Relaxed structures: P21/c La2SiO5(010) on Fm-3m CaTe(100)

2 cells of La2SiO5(010) on 6 of CaTe(100), with [100] along [011]; the film is strained by +1.6% and −3.1% in the plane and +0.7% along its normal. The learned potential PET-MAD placed the film on the substrate, for up to three pairs of terminations. DFT then relaxed up to 6 Å on each side of the interface, with the rest of the substrate held and the rest of the film rigid, and the same atoms of each slab alone.

The interface (36 Ca, 40 La, 100 O, 20 Si and 36 Te atoms), relaxed in r2SCAN+rVV10:
232
Lattice="-8.994 0 0 -4.497 -13.491 0 0 0 50.4" pbc="T T F"
Te -8.991 -8.995 6.767
Te -4.494 -8.995 6.767
Te -8.991 -4.498 6.767
Te -4.494 -4.498 6.767
Te -8.991 -0.001 6.767
Te -4.494 -0.001 6.767
Ca -11.238 -11.243 6.932
Ca -6.741 -11.243 6.932
Ca -11.238 -6.746 6.932
Ca -6.741 -6.746 6.932
Ca -6.741 -2.249 6.932
Ca -2.244 -2.249 6.932
Ca -13.484 -13.488 9.973
Ca -8.987 -13.488 9.973
Te -11.24 -11.241 10.024
Te -6.743 -11.241 10.024
Ca -8.987 -8.991 9.973
Ca -4.49 -8.991 9.973
Te -11.24 -6.744 10.024
Te -6.743 -6.744 10.024
Ca -8.987 -4.494 9.973
Ca -4.49 -4.494 9.973
Te -6.743 -2.247 10.024
Te -2.246 -2.247 10.024
Ca -11.242 -11.242 13.178
Ca -6.745 -11.242 13.178
Te -8.994 -8.994 13.178
Te -4.497 -8.994 13.178
Ca -6.746 -6.745 13.178
Ca -2.249 -6.745 13.178
Te -8.994 -4.497 13.178
Te -4.497 -4.497 13.178
Ca -6.745 -2.248 13.178
Ca -2.248 -2.248 13.178
Te -4.497 0 13.178
Te 0 0 13.178
Te -11.242 -11.242 16.358
Te -6.745 -11.242 16.358
Ca -8.994 -8.994 16.358
Ca -4.497 -8.994 16.358
Te -6.746 -6.745 16.358
Te -2.249 -6.745 16.358
Ca -8.994 -4.497 16.358
Ca -4.497 -4.497 16.358
Te -6.745 -2.248 16.358
Te -2.248 -2.248 16.358
Ca -4.497 0 16.358
Ca 0 0 16.358
Te -13.456 -13.449 19.395
Te -9.001 -4.543 19.394
Te -9.037 -13.484 19.458
Te -4.479 -4.504 19.538
Ca -6.744 -2.291 19.496
Ca -2.255 -2.238 19.463
Ca -11.219 -11.158 19.576
Ca -6.772 -11.233 19.593
Ca -2.28 -6.799 19.591
Ca -6.703 -6.748 19.62
Te -8.957 -8.965 19.704
Te -4.526 -9.008 19.68
Ca -9.086 -4.484 22.343
Ca -8.952 -0.076 22.357
Te -2.131 -2.167 22.543
Ca -4.551 -0.17 22.483
Te -6.849 -2.301 22.677
Te -6.825 -11.527 22.818
Te -11.231 -11.247 22.842
Te -11.218 -6.748 22.836
Ca -4.36 -4.294 22.785
Te -6.678 -6.492 22.994
Ca -4.602 -9.012 23.11
Ca -8.7 -8.835 23.208
O -3.78 -3.741 24.87
O -5.394 -9.691 25.035
O -8.115 -9.31 25.461
O -11.373 -12.88 25.945
La -4.465 -12.001 25.869
O -9.156 -6.149 25.914
La -7.646 -4.399 25.858
O -6.012 -2.724 25.926
La -9.842 -11.165 25.968
La -2.269 -5.386 25.952
Si -6.617 -9.645 26.067
O -9.886 -3.458 26.188
Si -4.474 -3.119 26.188
O -12.042 -10.295 26.427
O -3.017 -7.592 26.642
O -0.695 -0.768 26.58
O -6.636 -11.089 26.884
O -3.925 -1.823 27.06
O -4.327 -4.379 27.243
O -6.334 -8.535 27.272
Si -9.591 -2.26 27.254
Si -11.79 -9.018 27.395
La -8.518 -7.558 27.594
La -6.277 -0.903 27.551
O -9.18 -12.439 27.721
O -6.952 -5.642 27.678
O -8.066 -2.646 27.744
O -10.207 -9.328 27.759
La -7.031 -13.428 28.033
La -4.807 -6.677 28.091
O -4.851 -12.26 28.639
O -2.534 -5.588 28.635
O -1.537 -2.227 28.584
O -3.707 -8.98 28.735
La -5.939 -10.001 29.351
La -3.647 -3.262 29.353
O -11.386 -12.866 29.516
La -9.701 -10.916 29.632
O -8.098 -9.102 29.6
O -9.097 -6.114 29.553
La -7.428 -4.148 29.59
O -5.834 -2.335 29.567
Si -12.902 -12.451 29.943
O -7.347 -11.861 30.034
Si -10.626 -5.715 29.958
O -5.08 -5.124 30.041
O -5.47 -7.669 30.298
O -3.191 -0.916 30.287
O -3.953 -11.061 30.806
O -1.705 -4.315 30.806
Si -7.751 -13.008 31.134
O -11.089 -6.857 31.052
Si -5.502 -6.263 31.134
O -8.841 -0.112 31.052
O -9.275 -12.585 31.536
O -10.329 -9.653 31.514
La -8.745 -7.785 31.461
O -7.026 -5.84 31.536
O -8.08 -2.907 31.514
La -6.496 -1.04 31.461
La -3.517 -8.734 31.73
La -1.268 -1.988 31.73
O -6.838 -13.17 32.449
O -5.714 -9.797 32.412
O -4.589 -6.425 32.449
O -3.466 -3.051 32.412
La -4.64 -12.106 33.128
La -2.391 -5.361 33.128
O -11.453 -13.027 33.346
O -8.152 -9.214 33.326
O -9.205 -6.282 33.346
O -5.903 -2.468 33.326
La -9.87 -11.157 33.4
La -7.621 -4.411 33.4
Si -6.627 -9.636 33.727
Si -4.378 -2.89 33.727
O -12.213 -10.231 33.807
O -9.964 -3.485 33.807
O -2.83 -7.687 34.053
O -0.582 -0.942 34.053
O -6.6 -11.028 34.584
O -4.351 -4.283 34.584
O -6.207 -8.486 34.828
O -3.959 -1.741 34.828
Si -11.796 -9.08 34.909
Si -9.548 -2.334 34.909
La -8.55 -7.559 35.238
La -6.301 -0.814 35.238
O -9.217 -12.436 35.289
O -10.272 -9.501 35.312
O -6.969 -5.691 35.289
O -8.023 -2.756 35.312
La -7.034 -13.352 35.509
La -4.785 -6.607 35.509
O -4.837 -12.291 36.187
O -3.715 -8.918 36.224
O -2.588 -5.545 36.187
O -1.467 -2.173 36.224
La -5.91 -9.98 36.906
La -3.661 -3.235 36.906
O -11.393 -12.873 37.102
O -8.092 -9.063 37.123
O -9.145 -6.127 37.102
O -5.843 -2.317 37.123
La -9.675 -10.932 37.176
La -7.426 -4.187 37.176
Si -12.919 -12.453 37.503
Si -10.67 -5.707 37.503
O -7.332 -11.86 37.585
O -5.084 -5.114 37.585
O -5.475 -7.657 37.834
O -3.226 -0.912 37.834
O -3.964 -11.056 38.34
O -1.716 -4.311 38.34
O -11.075 -6.853 38.592
O -8.826 -0.108 38.592
Si -7.791 -13.004 38.684
Si -5.542 -6.258 38.684
La -8.731 -7.828 39.018
La -6.483 -1.082 39.018
O -9.304 -12.589 39.106
O -10.336 -9.646 39.073
O -7.055 -5.843 39.106
O -8.088 -2.901 39.073
La -3.496 -8.72 39.272
La -1.248 -1.974 39.272
O -5.698 -9.742 39.933
O -3.45 -2.996 39.933
O -6.869 -13.16 39.994
O -4.62 -6.415 39.994
La -4.603 -12.043 40.566
La -2.354 -5.298 40.566
O -8.172 -9.37 40.884
O -5.924 -2.624 40.884
O -11.434 -13.083 40.964
O -9.186 -6.337 40.964
La -9.913 -11.105 41.143
La -7.664 -4.36 41.143
Si -6.606 -9.718 41.272
Si -4.358 -2.972 41.272
O -2.778 -7.598 41.442
O -0.529 -0.853 41.442
O -12.201 -10.153 41.462
O -9.953 -3.408 41.462
O -6.439 -11.165 41.996
O -4.191 -4.42 41.996
O -6.339 -8.477 42.285
O -4.09 -1.731 42.285
Si -11.768 -8.902 42.482
Si -9.52 -2.156 42.482
La -7.173 -13.418 42.621
La -4.924 -6.672 42.621
La -8.537 -7.609 42.72
La -6.289 -0.864 42.72
O -9.319 -12.608 42.853
O -10.241 -9.278 42.877
O -7.071 -5.862 42.853
O -7.993 -2.532 42.877
O -3.751 -8.424 43.647
O -1.502 -1.679 43.647

The strained slab of P21/c La2SiO5(010) alone (40 La, 100 O and 20 Si atoms), relaxed in r2SCAN+rVV10:
160
Lattice="-8.994 0 0 -4.497 -13.491 0 0 0 32" pbc="T T F"
O -5.68 -10.298 6.654
O -3.431 -3.553 6.654
O -8.182 -9.442 7.424
O -5.934 -2.696 7.425
O -11.358 -12.855 7.485
O -9.11 -6.11 7.485
La -9.887 -11.095 7.627
La -7.638 -4.349 7.627
La -4.501 -12.045 7.676
La -2.252 -5.299 7.677
Si -6.654 -9.82 7.824
Si -4.405 -3.074 7.824
O -12.084 -10.236 8.045
O -9.835 -3.491 8.045
O -3.001 -7.55 8.312
O -0.752 -0.804 8.312
O -6.21 -8.566 8.841
O -3.962 -1.82 8.842
O -6.647 -11.124 8.863
O -4.399 -4.378 8.863
Si -11.811 -8.99 9.053
Si -9.563 -2.245 9.053
La -8.488 -7.614 9.182
La -6.24 -0.869 9.182
O -9.222 -12.401 9.358
O -10.245 -9.331 9.444
O -6.973 -5.655 9.358
O -7.996 -2.586 9.444
La -7.057 -13.421 9.767
La -4.808 -6.675 9.767
O -4.803 -12.295 10.317
O -2.554 -5.549 10.317
O -3.717 -8.96 10.4
O -1.469 -2.214 10.4
La -5.921 -10.005 11.034
La -3.673 -3.259 11.034
O -11.358 -12.867 11.202
O -8.087 -9.079 11.248
O -9.11 -6.122 11.202
O -5.839 -2.334 11.248
La -9.683 -10.897 11.303
La -7.435 -4.151 11.303
Si -12.875 -12.457 11.633
Si -10.626 -5.712 11.633
O -7.34 -11.862 11.723
O -5.091 -5.117 11.723
O -5.462 -7.664 11.977
O -3.214 -0.918 11.978
O -3.949 -11.061 12.488
O -1.701 -4.315 12.488
O -11.085 -6.857 12.733
O -8.837 -0.111 12.733
Si -7.747 -13.008 12.816
Si -5.498 -6.263 12.816
La -8.741 -7.785 13.143
La -6.492 -1.04 13.143
O -9.271 -12.585 13.218
O -10.325 -9.653 13.196
O -7.022 -5.839 13.218
O -8.076 -2.907 13.196
La -3.513 -8.734 13.412
La -1.264 -1.988 13.412
O -6.834 -13.17 14.13
O -5.71 -9.797 14.093
O -4.585 -6.425 14.13
O -3.462 -3.051 14.093
La -4.636 -12.106 14.81
La -2.387 -5.361 14.81
O -11.449 -13.027 15.027
O -8.148 -9.214 15.007
O -9.201 -6.281 15.027
O -5.899 -2.468 15.007
La -9.866 -11.157 15.081
La -7.617 -4.411 15.081
Si -6.623 -9.635 15.408
Si -4.374 -2.89 15.408
O -12.209 -10.231 15.488
O -9.96 -3.485 15.488
O -2.826 -7.687 15.735
O -0.578 -0.941 15.735
O -6.596 -11.028 16.265
O -4.347 -4.282 16.265
O -6.203 -8.486 16.51
O -3.955 -1.741 16.51
Si -11.792 -9.08 16.59
Si -9.544 -2.334 16.59
La -8.546 -7.559 16.919
La -6.297 -0.814 16.919
O -9.213 -12.436 16.971
O -10.268 -9.501 16.993
O -6.965 -5.691 16.971
O -8.019 -2.756 16.993
La -7.03 -13.352 17.191
La -4.781 -6.607 17.191
O -4.833 -12.291 17.869
O -3.711 -8.918 17.906
O -2.584 -5.545 17.869
O -1.463 -2.173 17.906
La -5.906 -9.98 18.588
La -3.657 -3.234 18.588
O -11.389 -12.873 18.784
O -8.088 -9.063 18.805
O -9.141 -6.127 18.784
O -5.839 -2.317 18.805
La -9.671 -10.932 18.858
La -7.422 -4.187 18.858
Si -12.914 -12.453 19.184
Si -10.666 -5.707 19.184
O -7.328 -11.86 19.267
O -5.08 -5.114 19.267
O -5.471 -7.657 19.515
O -3.222 -0.912 19.515
O -3.96 -11.056 20.021
O -1.712 -4.31 20.021
O -11.071 -6.853 20.274
O -8.822 -0.108 20.274
Si -7.787 -13.004 20.366
Si -5.538 -6.258 20.366
La -8.727 -7.828 20.699
La -6.479 -1.082 20.699
O -9.3 -12.588 20.788
O -10.332 -9.646 20.755
O -7.051 -5.843 20.788
O -8.084 -2.901 20.755
La -3.492 -8.72 20.954
La -1.244 -1.974 20.954
O -5.694 -9.742 21.615
O -3.446 -2.996 21.615
O -6.864 -13.16 21.675
O -4.616 -6.415 21.675
La -4.599 -12.043 22.248
La -2.35 -5.298 22.248
O -11.43 -13.083 22.646
O -8.168 -9.37 22.566
O -9.182 -6.337 22.646
O -5.92 -2.624 22.566
La -9.909 -11.105 22.825
La -7.66 -4.36 22.825
Si -6.602 -9.718 22.954
Si -4.354 -2.972 22.954
O -12.197 -10.153 23.143
O -2.774 -7.598 23.123
O -9.949 -3.407 23.143
O -0.525 -0.853 23.123
O -6.435 -11.165 23.677
O -4.186 -4.42 23.677
O -6.335 -8.477 23.966
O -4.086 -1.731 23.966
Si -11.764 -8.901 24.164
Si -9.516 -2.156 24.164
La -7.169 -13.417 24.302
La -4.92 -6.672 24.302
La -8.533 -7.609 24.401
La -6.285 -0.864 24.401
O -9.315 -12.607 24.535
O -7.067 -5.862 24.535
O -10.237 -9.278 24.559
O -7.989 -2.532 24.559
O -3.747 -8.424 25.328
O -1.498 -1.679 25.328
